Relaxed crystal structures

NdNiBN (P4/nmm), relaxed in r2SCAN:
{"group": "P4/nmm", "origin": 2, "cell": {"a": 3.623, "c": 7.551}, "sites": [["Nd", "2c", 0.25, 0.25, 0.3278], ["Ni", "2a", 0.75, 0.25, 0], ["B", "2c", 0.25, 0.25, 0.8486], ["N", "2c", 0.25, 0.25, 0.6568]]}

NdNiSb (P63mc), relaxed in r2SCAN:
{"group": "P6_3mc", "cell": {"a": 4.343, "c": 8.314}, "sites": [["Nd", "2a", 0, 0, 0], ["Ni", "2b", "1/3", "2/3", 0.2781], ["Sb", "2b", "1/3", "2/3", 0.7482]]}

Nd2NiCuC4 (Pmm2), relaxed in r2SCAN:
{"group": "Pmm2", "cell": {"a": 3.881, "b": 4.519, "c": 6.158}, "sites": [["Nd", "1a", 0, 0, 0], ["Nd", "1b", 0, 0.5, 0.498], ["Ni", "1c", 0.5, 0, 0.612], ["Cu", "1d", 0.5, 0.5, 0.1146], ["C", "2h", 0.5, 0.1503, 0.3071], ["C", "2h", 0.5, 0.3505, 0.7935]]}

NdLuNi2C4 (Amm2), relaxed in r2SCAN:
{"group": "Amm2", "cell": {"a": 7.326, "b": 4.479, "c": 6.009}, "sites": [["Nd", "2a", 0, 0, 0], ["Lu", "2b", 0.5, 0, -0.0038], ["Ni", "4c", 0.2699, 0, 0.6089], ["C", "8f", 0.2686, 0.1521, 0.2992]]}

Nd2NiRhC4 (Pmm2), relaxed in r2SCAN:
{"group": "Pmm2", "cell": {"a": 3.772, "b": 4.602, "c": 6.362}, "sites": [["Nd", "1a", 0, 0, 0], ["Nd", "1b", 0, 0.5, 0.5032], ["Ni", "1c", 0.5, 0, 0.62], ["Rh", "1d", 0.5, 0.5, 0.114], ["C", "2h", 0.5, 0.1448, 0.3233], ["C", "2h", 0.5, 0.3506, 0.7974]]}

Nd2NiGe3 (Pmm2), relaxed in r2SCAN:
{"group": "Pmm2", "cell": {"a": 4.235, "b": 4.209, "c": 7.128}, "sites": [["Nd", "1a", 0, 0, 0], ["Nd", "1b", 0, 0.5, 0.4969], ["Ni", "1c", 0.5, 0, 0.3158], ["Ge", "1c", 0.5, 0, 0.6377], ["Ge", "1d", 0.5, 0.5, 0.1838], ["Ge", "1d", 0.5, 0.5, 0.8323]]}

Nd2NiGe3 (Imm2), relaxed in r2SCAN:
{"group": "Imm2", "cell": {"a": 8.501, "b": 4.187, "c": 7.147}, "sites": [["Nd", "4c", 0.245, 0, 0], ["Ni", "2a", 0, 0, 0.3204], ["Ge", "2a", 0, 0, 0.6381], ["Ge", "2b", 0, 0.5, 0.1873], ["Ge", "2b", 0, 0.5, 0.8349]]}

Nd2NiIrC4 (Pmm2), relaxed in r2SCAN:
{"group": "Pmm2", "cell": {"a": 3.815, "b": 4.585, "c": 6.352}, "sites": [["Nd", "1a", 0, 0, 0], ["Nd", "1b", 0, 0.5, 0.5052], ["Ni", "1c", 0.5, 0, 0.6184], ["Ir", "1d", 0.5, 0.5, 0.1145], ["C", "2h", 0.5, 0.1463, 0.3228], ["C", "2h", 0.5, 0.3482, 0.7996]]}
